Relaxed point defects in Cu2ZnSiTeS3 (P1)

Each is one defect in a periodic cell, named by the atoms that it adds and removes. Nearby atoms may have rearranged, and its site needn't be the most stable one. Unless it was free, the lattice is the bulk crystal's, which may come from another functional.

Te in place of one Zn atom (Cu12S18Si6Te7Zn5, charge +1, atomic moments summing to 0.7 μB), loosely relaxed in r2SCAN+rVV10:
48
Lattice="2.7216 8.1204 5.2649 -2.7951 -8.1924 5.415 10.8352 0.0659 -0.076" pbc="T T T"
S 9.435 -1.335 1.182
S 4.059 -1.336 1.257
Te 6.765 1.458 1.334
Te 1.396 1.574 1.357
Zn 2.827 -0.053 2.735
Zn 8.218 -0.131 2.735
Cu 5.22 2.957 2.731
Cu -0.201 -2.593 2.788
Cu 10.459 2.862 2.778
Cu 5.175 -2.47 2.871
S -1.304 -4.168 4.008
S 4.189 -4.213 3.968
S 1.214 -1.245 3.973
S 4.195 1.331 4.036
S 6.661 4.244 3.973
S 6.688 -1.292 4.066
S 9.506 1.263 4.071
S 11.77 4.091 4.179
Cu 2.744 -2.688 4.917
Si 0.078 -5.421 5.113
Cu 7.979 2.695 5.13
Cu 8.037 -2.84 5.212
Cu 2.578 2.591 5.219
Si 5.513 5.635 5.227
Cu 13.501 8.151 5.166
Si 5.447 -5.366 5.285
Si 0.076 0.015 5.304
Si 5.523 0.081 5.257
Si 10.786 5.623 5.28
S 1.563 -4.22 6.082
S 6.678 -4.133 6.54
S 6.814 1.263 6.499
Te 4.015 -1.333 6.617
S 1.289 1.245 6.561
Te 4.066 4.15 6.603
Te 9.488 -1.41 6.72
Te 9.345 4.193 6.676
Zn 5.525 2.528 7.962
Zn 10.861 2.597 7.972
Te 0.143 -3.669 8.071
Zn 5.479 -2.847 8.092
Cu 2.488 0.041 8.07
Cu 7.969 0.101 8.097
S 3.956 1.321 9.217
S 9.374 1.408 9.35
S 6.756 -1.373 9.375
S 1.433 -1.272 9.521
Cu 5.233 -0.097 10.536

Cu in place of one S atom (Cu13S17Si6Te6Zn6, charge +1), loosely relaxed in r2SCAN+rVV10:
48
Lattice="2.7216 8.1204 5.2649 -2.7951 -8.1924 5.415 10.8352 0.0659 -0.076" pbc="T T T"
S 9.379 -1.294 1.145
S 4.036 -1.362 1.225
Te 1.37 1.486 1.263
Te 6.607 1.566 1.278
Zn 2.77 -0.089 2.696
Zn 8.131 -0.07 2.704
Cu 10.673 2.878 2.718
Cu -0.282 -2.557 2.755
Cu 5.196 -2.572 2.784
Cu 5.403 2.798 3.156
S 12.105 4.223 3.887
S 4.074 -4.161 4.001
S 1.173 -1.266 3.978
S 6.626 -1.285 4.02
S 9.524 1.321 3.955
S -1.295 -4.125 4.056
S 4.091 1.269 4.085
S 6.77 4.24 4.054
Cu 2.699 -2.641 4.914
Si 10.919 5.548 5.134
Cu 7.996 -2.801 5.174
Cu 2.509 2.624 5.192
Cu 7.983 2.597 5.166
Si 0.11 -5.283 5.288
Si 5.425 -5.317 5.279
Si 0.011 0.049 5.279
Si 5.456 0.037 5.266
Si 5.498 5.547 5.254
Cu 1.86 -4.422 6.467
S 6.691 -4.127 6.528
S 6.747 1.218 6.518
S 1.267 1.261 6.536
Te 4.014 4.118 6.632
Te 9.453 4.143 6.586
Te 3.937 -1.352 6.69
Te 9.521 -1.393 6.656
Zn 0.318 -3.128 7.975
Zn 5.46 2.481 7.986
Zn 10.914 2.601 8.031
Zn 5.522 -2.846 8.067
Cu 2.406 0.071 8.133
Cu 7.985 0.064 8.087
S 3.87 1.364 9.276
S 9.315 1.448 9.334
S 1.367 -1.506 9.384
S 6.79 -1.403 9.359
Cu 5.199 -0.13 10.489
Cu 10.695 -0.125 10.46

Cu in place of one S atom (Cu13S17Si6Te6Zn6, charge -1), loosely relaxed in r2SCAN+rVV10:
48
Lattice="2.7216 8.1204 5.2649 -2.7951 -8.1924 5.415 10.8352 0.0659 -0.076" pbc="T T T"
S 9.364 -1.226 1.114
S 4.108 -1.326 1.245
Te 1.623 1.695 1.217
Te 6.558 1.715 1.341
Cu -0.265 -2.555 2.648
Zn 2.769 -0.063 2.661
Zn 8.076 -0.006 2.66
Cu 10.727 2.86 2.668
Cu 5.278 -2.566 2.756
Cu 4.676 3.312 3.765
S -1.253 -4.16 3.931
S 4.136 -4.178 3.923
S 1.226 -1.333 3.922
S 9.586 1.286 3.909
S 12.018 4.307 3.911
S 6.749 -1.372 4.021
S 4.221 1.114 4.067
S 6.813 4.191 4.12
Cu 2.124 -3.297 4.919
Si 0.43 -5.115 5.013
Cu 2.551 2.629 5.073
Si 10.865 5.594 5.142
Si 5.419 -5.35 5.23
Cu 8.111 -2.881 5.183
Si 0.054 -0.031 5.217
Cu 8.068 2.505 5.181
Si 5.599 5.618 5.209
Si 5.477 -0.139 5.266
Cu -2.779 -8.144 5.391
S 1.315 1.233 6.435
S 6.713 -4.168 6.492
Te 3.864 -1.593 6.518
S 6.788 1.095 6.475
Te 4.093 4.118 6.542
Te 9.486 4.114 6.588
Te 9.647 -1.478 6.676
Cu 1.675 -4.659 6.845
Zn 5.577 2.449 7.906
Zn 5.465 -2.896 8.043
Cu 2.519 0.002 7.958
Cu 8.049 -0.021 8.047
Zn 10.964 2.534 7.979
Zn 0.448 -3.167 8.241
S 3.962 1.312 9.103
S 6.736 -1.39 9.338
S 9.354 1.407 9.316
S 1.446 -1.337 9.478
Cu 5.25 -0.037 10.497

Cu in place of one S atom (Cu13S17Si6Te6Zn6, charge -3), loosely relaxed in r2SCAN+rVV10:
48
Lattice="2.7216 8.1204 5.2649 -2.7951 -8.1924 5.415 10.8352 0.0659 -0.076" pbc="T T T"
Cu 0.003 -0.029 0.039
S 9.334 -1.225 1.139
Te 1.555 1.591 1.24
S 4.11 -1.31 1.299
Te 6.55 1.729 1.311
Cu -0.372 -2.589 2.739
Zn 8.043 0.037 2.71
Cu 10.774 2.939 2.66
Cu 5.322 -2.475 2.848
Zn 2.903 0.076 2.782
Cu 4.904 3.037 3.302
S 1.084 -1.096 3.783
S 4.296 -4.254 3.855
S 9.556 1.401 3.918
S -1.312 -4.225 4.005
S 12.117 4.297 3.951
S 6.771 -1.273 4.096
S 6.752 4.219 4.153
Cu 1.74 -3.276 4.348
S 4.258 1.133 4.278
Si 0.388 -5.248 5.095
Cu 2.68 2.627 5.134
Si 10.889 5.606 5.105
Si 5.489 -5.353 5.229
Cu 8.1 -2.82 5.187
Si 0.01 0.068 5.232
Cu 8.147 2.705 5.152
Si 5.575 5.596 5.318
Si 5.547 -0.209 5.71
Te 3.279 -2.097 6.368
Cu 1.863 -4.278 6.49
S 6.698 -4.115 6.526
S 1.316 1.24 6.491
S 7.005 1.312 6.484
Te 9.521 4.217 6.611
Te 9.708 -1.48 6.686
Te 4.11 4.128 6.734
Zn 5.222 -2.773 7.886
Cu 2.552 -0.211 7.927
Cu 8.08 0.013 8.023
Zn 5.638 2.346 7.984
Zn 10.921 2.532 7.971
Zn 0.577 -3.309 8.229
S 3.936 1.191 9.082
S 6.735 -1.419 9.252
S 9.418 1.358 9.363
S 1.403 -1.442 9.559
Cu 5.278 -0.098 10.478

Cu in place of one S atom (Cu13S17Si6Te6Zn6, charge -2, atomic moments summing to 0.6 μB), loosely relaxed in r2SCAN+rVV10:
48
Lattice="2.7216 8.1204 5.2649 -2.7951 -8.1924 5.415 10.8352 0.0659 -0.076" pbc="T T T"
Cu 0.001 0.001 0.019
S 9.359 -1.235 1.143
Te 1.575 1.648 1.207
S 4.095 -1.321 1.303
Te 6.568 1.696 1.331
Cu -0.314 -2.56 2.738
Zn 8.077 0.01 2.705
Zn 2.845 0.07 2.721
Cu 10.77 2.886 2.689
Cu 5.309 -2.525 2.813
Cu 5.023 3.091 3.149
S 1.163 -1.143 3.847
S 4.24 -4.239 3.875
S 9.568 1.354 3.942
S -1.329 -4.173 3.995
S 12.117 4.267 3.96
S 6.721 -1.29 4.077
Cu 1.887 -3.374 4.2
S 4.208 1.242 4.173
S 6.768 4.194 4.184
Si 0.397 -5.153 5.059
Si 10.905 5.581 5.134
Cu 8.054 -2.826 5.224
Cu 2.585 2.614 5.197
Cu 8.102 2.584 5.204
Si 5.46 -5.348 5.256
Si 0.031 0.03 5.254
Si 5.569 5.594 5.31
Si 5.424 -0.124 5.448
Cu 1.869 -4.109 6.44
Te 3.526 -1.89 6.438
S 1.307 1.215 6.532
S 6.881 1.183 6.492
S 6.693 -4.141 6.553
Te 9.504 4.165 6.603
Te 9.694 -1.495 6.692
Te 4.105 4.115 6.71
Zn 5.308 -2.841 8.021
Cu 2.542 -0.149 7.994
Cu 8.067 -0.021 8.04
Zn 5.606 2.341 7.986
Zn 10.919 2.538 8.001
Zn 0.553 -3.307 8.245
S 3.935 1.228 9.138
S 6.749 -1.426 9.305
S 9.368 1.376 9.355
S 1.402 -1.437 9.553
Cu 5.265 -0.101 10.511

Cu in place of one S atom (Cu13S17Si6Te6Zn6, charge -4, atomic moments summing to 0.5 μB), loosely relaxed in r2SCAN+rVV10:
48
Lattice="2.7216 8.1204 5.2649 -2.7951 -8.1924 5.415 10.8352 0.0659 -0.076" pbc="T T T"
Cu -0.001 -0.026 0.058
S 9.324 -1.227 1.137
Te 1.541 1.599 1.224
S 4.087 -1.314 1.296
Te 6.526 1.728 1.317
Cu -0.382 -2.584 2.734
Zn 8.036 0.034 2.705
Cu 10.759 2.913 2.66
Zn 2.874 0.103 2.762
Cu 5.295 -2.465 2.858
Cu 4.903 3.033 3.347
S 1.091 -1.104 3.792
S 4.283 -4.243 3.878
S 9.545 1.389 3.933
S -1.298 -4.232 3.998
S 12.085 4.286 3.964
S 6.774 -1.284 4.103
S 6.784 4.225 4.136
Cu 1.748 -3.296 4.331
S 4.267 1.105 4.286
Si 0.513 -5.206 5.017
Cu 2.71 2.642 5.126
Si 10.87 5.595 5.119
Si 5.475 -5.366 5.237
Cu 8.099 -2.85 5.183
Si 0.012 0.055 5.229
Cu 8.15 2.712 5.158
Si 5.564 5.595 5.28
Si 5.557 -0.227 5.735
Te 3.26 -2.077 6.377
Cu 1.886 -4.272 6.535
S 6.686 -4.125 6.539
S 1.311 1.254 6.469
S 7.024 1.314 6.49
Te 9.513 4.204 6.641
Te 9.706 -1.497 6.68
Te 4.111 4.16 6.716
Zn 5.218 -2.752 7.868
Cu 2.536 -0.18 7.913
Cu 8.092 0.004 8.023
Zn 5.641 2.387 7.952
Zn 10.938 2.515 7.998
Zn 0.579 -3.327 8.276
S 3.975 1.185 9.039
S 6.736 -1.419 9.256
S 9.412 1.348 9.371
S 1.396 -1.408 9.545
Cu 5.261 -0.111 10.478

Cu in place of one Te atom (Cu13S18Si6Te5Zn6, charge +1), loosely relaxed in r2SCAN+rVV10:
48
Lattice="2.7216 8.1204 5.2649 -2.7951 -8.1924 5.415 10.8352 0.0659 -0.076" pbc="T T T"
S 9.468 -1.42 1.202
S 3.994 -1.318 1.217
Cu 1.171 1.516 1.202
Te 6.778 1.467 1.297
Zn 2.687 0.015 2.609
Zn 8.209 -0.132 2.69
Cu 5.26 2.916 2.744
Cu 5.207 -2.513 2.751
Cu 10.614 2.919 2.772
Cu -0.174 -2.649 2.877
S 4.137 1.306 3.943
S 9.623 1.291 3.915
S 12.145 4.181 3.91
S 1.264 -1.261 3.976
S 6.655 -1.278 4.008
S 6.703 4.2 3.976
S -1.286 -4.219 4.117
S 4.177 -4.136 4.054
Cu 8.017 -2.818 5.132
Cu 8.032 2.575 5.096
Si 10.93 5.517 5.146
Cu 2.54 -2.864 5.192
Si 5.458 0.081 5.215
Cu 2.625 2.57 5.153
Si 5.517 5.528 5.221
Si 5.477 -5.358 5.294
Si 0.105 0.044 5.27
Si -0.06 -5.492 5.431
S 6.797 -4.169 6.529
S 1.348 1.257 6.526
S 6.729 1.282 6.493
S 1.239 -4.174 6.578
Te 4.018 -1.35 6.646
Te 9.439 -1.278 6.601
Te 4.059 4.093 6.634
Te 9.427 4.144 6.565
Zn 10.952 2.611 7.959
Zn 0.088 -2.86 8.118
Zn 5.53 -2.871 8.069
Cu 2.546 0.102 8.126
Cu 7.98 0.155 8.104
Zn 5.518 2.554 8.079
S 6.844 -1.419 9.349
S 1.406 -1.4 9.433
S 3.915 1.401 9.397
S 9.442 1.431 9.354
Cu 10.574 -0.202 10.44
Cu 5.261 -0.139 10.512

Cu in place of one Te atom (Cu13S18Si6Te5Zn6, charge -1), loosely relaxed in r2SCAN+rVV10:
48
Lattice="2.7216 8.1204 5.2649 -2.7951 -8.1924 5.415 10.8352 0.0659 -0.076" pbc="T T T"
Cu 1.243 1.54 1.011
S 9.467 -1.341 1.136
S 3.854 -1.222 1.272
Te 6.778 1.449 1.269
Cu 5.153 -2.434 2.708
Zn 8.227 -0.112 2.709
Cu 5.264 2.905 2.724
Cu -0.093 -2.512 2.758
Zn 2.127 0.517 2.926
Cu 11.196 2.349 2.983
S 12.131 4.207 3.915
S -1.251 -4.045 3.955
S 6.675 -1.302 4.019
S 4.188 1.289 3.966
S 6.691 4.218 3.952
S 4.216 -4.111 4.056
S 1.25 -1.312 4.128
S 9.517 1.276 4.073
Cu 2.574 2.508 5.13
Si 10.931 5.548 5.136
Si -0.134 -5.502 5.209
Cu 2.547 -2.933 5.244
Cu 7.987 -2.898 5.177
Si 5.475 0.067 5.213
Cu 7.949 2.647 5.15
Si 5.552 5.587 5.23
Si 5.514 -5.347 5.305
Si 0.012 -0.026 5.342
S 1.204 -4.255 6.527
S 6.74 1.266 6.508
S 6.874 -4.32 6.606
Te 4.052 -1.393 6.644
S 1.296 1.226 6.559
Te 4.073 4.103 6.58
Te 9.416 4.194 6.562
Te 9.398 -1.36 6.687
Zn 5.591 -2.942 8.031
Zn 5.564 2.598 8.038
Zn 10.965 2.694 7.955
Zn 0.143 -2.942 8.099
Cu 2.59 0.096 8.094
Cu 7.975 0.152 8.127
S 4.012 1.428 9.277
S 9.448 1.465 9.312
S 1.423 -1.413 9.379
S 6.8 -1.417 9.353
Cu 10.596 -0.184 10.351
Cu 5.192 -0.174 10.535

Cu in place of one Te atom (Cu13S18Si6Te5Zn6, charge -3), loosely relaxed in r2SCAN+rVV10:
48
Lattice="2.7216 8.1204 5.2649 -2.7951 -8.1924 5.415 10.8352 0.0659 -0.076" pbc="T T T"
Cu 0.149 0.208 0.272
S 9.453 -1.193 1.224
S 3.823 -1.326 1.321
Te 6.778 1.475 1.327
Cu 1.487 1.904 1.471
Zn 1.656 -0.313 2.061
Cu 5.265 -2.457 2.718
Cu 5.283 2.961 2.748
Cu -0.126 -2.456 2.775
Zn 8.211 -0.136 2.775
Cu 10.419 2.742 2.794
S 1.715 3.157 3.322
S 4.25 -4.142 3.995
S -1.22 -4.029 4.027
S 4.342 1.222 3.962
S 6.737 4.231 3.987
S 6.723 -1.323 4.117
S 9.492 1.251 4.147
S 1.264 -1.272 4.164
Si 11.192 5.697 4.902
Cu 2.771 -2.794 5.154
Cu 2.687 2.279 5.158
Cu 8.046 2.743 5.249
Si 5.509 5.521 5.211
Cu 7.869 8.09 5.207
Si 5.488 -5.354 5.31
Cu 8.087 -2.839 5.256
Si 5.581 0.148 5.256
Si -0.017 -5.341 5.398
Si 0.043 -0.002 5.401
S 1.449 -4.059 6.446
Te 9.577 4.325 6.5
S 6.728 -4.155 6.614
S 1.297 1.233 6.638
S 6.821 1.342 6.582
Te 3.976 4.07 6.578
Te 4.073 -1.25 6.665
Te 9.458 -1.346 6.822
Zn 10.925 2.77 7.999
Zn 5.555 -2.73 8.14
Zn 5.484 2.575 8.059
Zn 0.104 -3.162 8.164
Cu 2.497 0.05 8.227
Cu 7.996 0.212 8.222
S 1.336 -1.505 9.446
S 6.697 -1.221 9.449
S 3.931 1.454 9.351
S 9.521 1.483 9.428

Cu in place of one Te atom (Cu13S18Si6Te5Zn6, charge -2, atomic moments summing to 0.7 μB), loosely relaxed in r2SCAN+rVV10:
48
Lattice="2.7216 8.1204 5.2649 -2.7951 -8.1924 5.415 10.8352 0.0659 -0.076" pbc="T T T"
Cu 0.151 0.221 0.3
S 3.847 -1.35 1.297
S 9.49 -1.185 1.285
Te 6.775 1.474 1.317
Cu 1.459 1.914 1.524
Zn 1.763 -0.363 1.998
Cu 5.256 -2.463 2.735
Cu -0.144 -2.517 2.83
Zn 8.189 -0.114 2.785
Cu 5.287 2.943 2.758
Cu 10.396 2.853 2.846
S 1.712 3.242 3.294
S 4.322 1.206 3.945
S 4.234 -4.146 3.994
S 6.74 4.212 3.986
S -1.235 -4.105 4.092
S 1.271 -1.254 4.114
S 6.716 -1.319 4.115
S 9.505 1.276 4.119
Si 11.211 5.693 4.947
Cu 2.743 -2.791 5.147
Cu 2.689 2.316 5.109
Si 5.506 5.493 5.2
Cu 7.886 8.08 5.204
Si 5.48 -5.353 5.307
Cu 8.079 -2.837 5.251
Si 5.564 0.143 5.253
Cu 8.061 2.738 5.254
Si 0.013 -5.381 5.411
Si 0.055 0.019 5.37
S 1.444 -4.093 6.448
Te 9.587 4.338 6.525
S 6.711 -4.135 6.602
S 1.305 1.257 6.602
S 6.809 1.339 6.577
Te 3.964 4.057 6.581
Te 4.061 -1.257 6.675
Te 9.46 -1.319 6.785
Zn 10.908 2.734 7.995
Zn 0.123 -3.095 8.124
Zn 5.481 2.574 8.061
Zn 5.551 -2.724 8.157
Cu 2.473 0.06 8.201
Cu 7.987 0.206 8.21
S 1.341 -1.502 9.446
S 3.91 1.428 9.363
S 9.512 1.464 9.436
S 6.731 -1.238 9.459

Cu in place of one Si atom (Cu13S18Si5Te6Zn6, charge -3), loosely relaxed in r2SCAN+rVV10:
48
Lattice="2.7216 8.1204 5.2649 -2.7951 -8.1924 5.415 10.8352 0.0659 -0.076" pbc="T T T"
S 9.437 -1.38 1.18
Te 6.759 1.411 1.206
S 4.124 -1.386 1.347
Te 1.343 1.37 1.34
Zn 2.923 -0.157 2.733
Zn 8.207 -0.083 2.683
Cu 5.305 2.843 2.721
Cu 10.693 2.905 2.692
Cu -0.153 -2.653 2.818
Cu 5.281 -2.559 2.855
S 6.766 4.056 3.918
S 12.105 4.22 3.912
S 1.246 -1.296 4.038
S 4.168 1.337 4.048
S 9.575 1.326 3.954
S -1.305 -4.19 4.095
S 4.123 -4.126 4.058
S 6.685 -1.22 4.055
Cu 7.994 2.574 5.102
Cu 5.617 5.6 5.114
Cu 7.986 7.949 5.136
Cu 2.562 -2.841 5.244
Cu 7.982 -2.826 5.151
Si 0.06 0.036 5.249
Cu 2.617 2.649 5.231
Si 10.922 5.532 5.162
Si 0.009 -5.412 5.33
Si 5.436 -5.342 5.261
Si 5.474 0.113 5.271
S 6.712 -4.139 6.494
S 1.298 1.282 6.469
S 1.251 -4.183 6.585
Te 9.408 -1.292 6.587
S 6.719 1.301 6.555
Te 9.452 4.121 6.596
Te 4.075 4.16 6.595
Te 4.022 -1.309 6.702
Zn 5.378 2.616 8.027
Zn 10.943 2.567 7.983
Zn 5.438 -2.996 8.112
Zn 0.101 -2.804 8.148
Cu 2.422 0.134 8.1
Cu 7.914 0.099 8.098
S 6.797 -1.471 9.34
S 1.319 -1.368 9.335
S 9.341 1.437 9.296
S 3.901 1.357 9.376
Cu 10.626 -0.145 10.434

Cu in place of one Si atom (Cu13S18Si5Te6Zn6, charge -2, atomic moments summing to 0.8 μB), loosely relaxed in r2SCAN+rVV10:
48
Lattice="2.7216 8.1204 5.2649 -2.7951 -8.1924 5.415 10.8352 0.0659 -0.076" pbc="T T T"
S 9.437 -1.375 1.185
Te 6.741 1.409 1.225
S 4.083 -1.414 1.34
Te 1.343 1.387 1.338
Zn 2.893 -0.152 2.735
Zn 8.211 -0.088 2.695
Cu 10.696 2.909 2.703
Cu -0.147 -2.65 2.818
Cu 5.267 -2.553 2.849
Cu 5.311 2.842 2.751
S 6.801 4.046 3.918
S 12.107 4.229 3.921
S 1.25 -1.3 4.043
S 6.678 -1.236 4.049
S 4.167 1.324 4.041
S 9.582 1.321 3.956
S -1.29 -4.187 4.086
S 4.115 -4.129 4.057
Cu 7.98 -2.839 5.148
Cu 8.019 2.568 5.117
Cu 5.612 5.593 5.065
Cu 2.558 -2.848 5.245
Cu 2.618 2.65 5.214
Si 10.919 5.542 5.17
Cu 7.979 7.931 5.154
Si 0.02 -5.404 5.333
Si 5.43 -5.35 5.257
Si 0.066 0.036 5.253
Si 5.476 0.101 5.274
S 6.706 -4.15 6.498
S 1.303 1.287 6.477
S 6.721 1.301 6.545
S 1.262 -4.182 6.597
Te 9.401 -1.29 6.576
Te 9.452 4.128 6.599
Te 4.089 4.186 6.576
Te 4.013 -1.313 6.699
Zn 5.393 2.611 8.017
Zn 10.934 2.571 7.989
Zn 5.453 -2.97 8.096
Zn 0.089 -2.812 8.136
Cu 2.425 0.134 8.101
Cu 7.921 0.107 8.092
S 6.801 -1.457 9.34
S 1.298 -1.358 9.335
S 9.338 1.434 9.299
S 3.911 1.364 9.373
Cu 10.624 -0.132 10.453

Zn in place of one S atom (Cu12S17Si6Te6Zn7, charge +2), loosely relaxed in r2SCAN+rVV10:
48
Lattice="2.7216 8.1204 5.2649 -2.7951 -8.1924 5.415 10.8352 0.0659 -0.076" pbc="T T T"
S 4.061 -1.361 1.238
S 9.374 -1.306 1.157
Te 1.385 1.502 1.273
Te 6.631 1.533 1.273
Cu -0.273 -2.57 2.739
Zn 2.789 -0.092 2.698
Zn 8.136 -0.077 2.714
Cu 10.667 2.887 2.715
Cu 5.211 -2.572 2.801
Cu 5.413 2.815 3.069
S 4.106 -4.191 3.987
S -1.321 -4.147 3.991
S 1.185 -1.289 3.969
S 6.642 -1.299 4.025
S 9.546 1.307 3.955
S 6.768 4.235 4.036
S 12.067 4.188 3.962
S 4.108 1.288 4.061
Cu 2.766 -2.629 4.844
Cu 7.981 2.59 5.138
Si 0.049 -5.373 5.152
Cu 8.008 -2.842 5.158
Si 5.469 0.043 5.241
Cu 2.539 2.581 5.214
Si 10.88 5.554 5.167
Si 5.438 -5.341 5.286
Si 0.034 0.036 5.274
Si 5.533 5.541 5.275
Zn 1.687 -4.162 6.548
S 6.702 -4.138 6.523
S 1.272 1.245 6.545
S 6.753 1.215 6.504
Te 9.509 -1.406 6.635
Te 4.027 4.121 6.621
Te 9.415 4.128 6.584
Te 3.961 -1.375 6.668
Zn 5.482 2.498 7.953
Zn 10.863 2.565 7.997
Zn 5.536 -2.864 8.064
Cu 2.453 0.046 8.085
Cu 7.975 0.066 8.083
Zn 0.117 -2.92 8.299
S 3.91 1.327 9.232
S 9.328 1.413 9.345
S 6.787 -1.407 9.352
S 1.425 -1.42 9.451
Cu 5.209 -0.131 10.492
Cu 10.689 -0.117 10.508

Zn in place of one S atom (Cu12S17Si6Te6Zn7, charge -2), loosely relaxed in r2SCAN+rVV10:
48
Lattice="2.7216 8.1204 5.2649 -2.7951 -8.1924 5.415 10.8352 0.0659 -0.076" pbc="T T T"
Cu 10.795 0.067 -0.059
S 9.338 -1.23 1.128
Te 1.524 1.581 1.245
S 4.11 -1.324 1.271
Te 6.558 1.672 1.336
Cu -0.344 -2.594 2.686
Zn 2.891 0.033 2.743
Zn 8.058 -0.02 2.727
Cu 10.712 2.885 2.659
Cu 5.273 -2.49 2.857
Cu 4.952 3.054 3.182
S 4.218 -4.266 3.847
S 1.137 -1.18 3.781
S 9.578 1.322 3.926
S -1.301 -4.21 3.961
S 12.039 4.235 3.98
S 6.735 -1.298 4.107
S 6.745 4.19 4.134
S 4.24 1.17 4.195
Cu 2.34 -3.028 4.448
Si 0.285 -5.287 5.083
Cu 2.659 2.6 5.135
Cu 8.18 2.677 5.118
Si 10.867 5.611 5.129
Cu 8.085 -2.84 5.184
Si 0.045 -0.003 5.236
Si 5.441 -5.365 5.253
Si 5.569 5.579 5.308
Si 5.536 -0.113 5.626
Te 3.474 -1.905 6.442
S 6.689 -4.138 6.517
Zn 1.667 -3.994 6.534
S 1.308 1.221 6.488
S 7.03 1.299 6.464
Te 9.487 4.211 6.615
Te 9.723 -1.546 6.683
Te 4.096 4.101 6.681
Zn 5.613 2.335 7.911
Zn 10.906 2.538 7.948
Zn 5.295 -2.858 7.969
Cu 2.503 -0.139 7.983
Cu 8.086 -0.021 8
Zn 0.453 -3.34 8.491
S 3.938 1.23 9.104
S 6.74 -1.419 9.25
S 9.37 1.389 9.339
S 1.395 -1.43 9.573
Cu 5.273 -0.102 10.475

Zn in place of one S atom (Cu12S17Si6Te6Zn7, charge -4), loosely relaxed in r2SCAN+rVV10:
48
Lattice="2.7216 8.1204 5.2649 -2.7951 -8.1924 5.415 10.8352 0.0659 -0.076" pbc="T T T"
Te 1.306 1.35 1.278
Te 6.712 1.556 1.424
S 4.261 -1.471 1.47
Zn 8.366 -0.208 2.442
Cu 10.493 2.809 2.571
Cu -0.21 -2.615 2.692
Zn 2.852 -0.145 2.733
Cu 5.474 -2.671 2.968
Cu 4.962 3.144 3.085
S 11.838 4.17 3.776
S 7.01 -1.303 3.898
S 9.524 1.243 3.898
S 1.206 -1.327 3.964
S 4.205 1.193 4.009
S -1.271 -4.164 4.072
S 4.016 -3.996 4.117
S 6.815 3.987 4.2
Cu 2.814 2.869 4.784
Cu 8.124 -2.777 5.233
Si 0.084 0.065 5.207
Si 10.863 5.481 5.151
Cu 8.021 8.08 5.24
Si 0.04 -5.419 5.282
Si 5.29 -5.236 5.337
Cu 2.463 -2.768 5.303
Si 5.414 -0.337 5.268
Cu 8.059 2.379 5.274
Si 5.724 5.587 5.291
S 1.396 1.471 6.095
S 12.298 6.718 6.142
S 1.199 -4.223 6.519
S 6.6 -4.006 6.538
S 6.655 1.115 6.562
Te 4.133 4.082 6.622
Te 9.631 -1.3 6.709
Te 9.55 3.984 6.672
Te 3.461 -1.346 7.167
Zn 5.555 2.517 8.042
Cu 7.893 -0.038 8.07
Cu 2.021 0.618 8.107
Zn 11.095 2.364 8.081
Zn 5.26 -2.868 8.166
Zn 0.263 -3.156 8.549
Zn 1.642 -1.406 9.237
S 3.947 1.368 9.327
S 9.067 1.587 9.292
S 6.707 -1.453 9.428
Cu 0.147 0.369 9.769

Zn in place of one S atom (Cu12S17Si6Te6Zn7, charge +1, atomic moments summing to 0.7 μB), loosely relaxed in r2SCAN+rVV10:
48
Lattice="2.7216 8.1204 5.2649 -2.7951 -8.1924 5.415 10.8352 0.0659 -0.076" pbc="T T T"
S 9.355 -1.274 1.158
S 4.077 -1.332 1.274
Te 1.45 1.571 1.267
Te 6.568 1.633 1.35
Cu -0.295 -2.568 2.722
Zn 2.796 -0.038 2.709
Zn 8.092 -0.039 2.693
Cu 10.661 2.88 2.721
Cu 5.214 -2.564 2.824
Cu 5.116 3.095 3.039
S -1.361 -4.166 3.937
S 1.179 -1.274 3.931
S 4.112 -4.223 3.956
S 6.673 -1.31 4.047
S 9.545 1.29 3.954
S 12.047 4.223 3.958
S 4.148 1.301 4.076
S 6.76 4.219 4.085
Cu 2.781 -2.623 4.759
Si 0.096 -5.348 5.041
Cu 8.042 -2.839 5.198
Cu 2.537 2.616 5.201
Cu 8.012 2.565 5.163
Si 10.876 5.57 5.17
Si 5.417 -5.353 5.297
Si 0.016 -0.005 5.283
Si 5.481 0.028 5.251
Si 5.558 5.575 5.294
Zn 1.587 -4.112 6.415
S 6.688 -4.142 6.529
S 1.263 1.236 6.523
S 6.788 1.172 6.512
Te 3.951 -1.41 6.638
Te 4.044 4.13 6.631
Te 9.413 4.139 6.594
Te 9.629 -1.514 6.704
Zn 5.484 2.449 7.933
Zn 10.837 2.535 7.982
Zn 5.499 -2.877 8.094
Cu 2.41 -0.009 8.053
Cu 8.035 -0.019 8.055
Zn 0.401 -3.205 8.38
S 3.904 1.266 9.172
S 6.766 -1.396 9.364
S 9.306 1.397 9.354
S 1.406 -1.413 9.514
Cu 5.231 -0.089 10.526
Cu 10.695 -0.052 10.562

Zn in place of one S atom (Cu12S17Si6Te6Zn7, charge -1, atomic moments summing to 0.5 μB), loosely relaxed in r2SCAN+rVV10:
48
Lattice="2.7216 8.1204 5.2649 -2.7951 -8.1924 5.415 10.8352 0.0659 -0.076" pbc="T T T"
S 9.358 -1.293 1.158
S 4.092 -1.34 1.258
Te 1.443 1.53 1.253
Te 6.568 1.654 1.335
Cu -0.292 -2.604 2.729
Zn 2.812 -0.035 2.706
Zn 8.089 -0.022 2.669
Cu 10.68 2.854 2.7
Cu 5.242 -2.522 2.83
Cu 4.996 3.126 3.084
S -1.336 -4.226 3.941
S 4.183 -4.244 3.889
S 1.197 -1.273 3.885
S 9.553 1.28 3.954
S 12.034 4.224 3.951
S 6.727 -1.317 4.056
S 4.21 1.234 4.076
S 6.766 4.19 4.094
Cu 2.734 -2.724 4.762
Si 0.18 -5.328 5.107
Cu 2.602 2.615 5.143
Cu 8.079 -2.867 5.187
Si 0.042 -0.037 5.245
Cu 8.065 2.567 5.166
Si 10.879 5.555 5.162
Cu 13.478 8.122 5.166
Si 5.432 -5.378 5.251
Si 5.527 -0.004 5.3
Si 5.569 5.573 5.267
Zn 1.623 -4.039 6.425
S 6.697 -4.168 6.506
S 1.296 1.215 6.468
S 6.847 1.184 6.51
Te 3.945 -1.474 6.566
Te 4.073 4.111 6.635
Te 9.441 4.148 6.607
Te 9.689 -1.555 6.679
Cu 8.074 -0.067 8.011
Cu 2.436 -0.041 8.006
Zn 5.51 2.412 7.957
Zn 10.885 2.505 7.951
Zn 5.462 -2.905 8.066
Zn 0.463 -3.319 8.416
S 3.905 1.245 9.158
S 6.773 -1.421 9.334
S 9.334 1.365 9.326
S 1.41 -1.426 9.512
Cu 5.255 -0.102 10.497
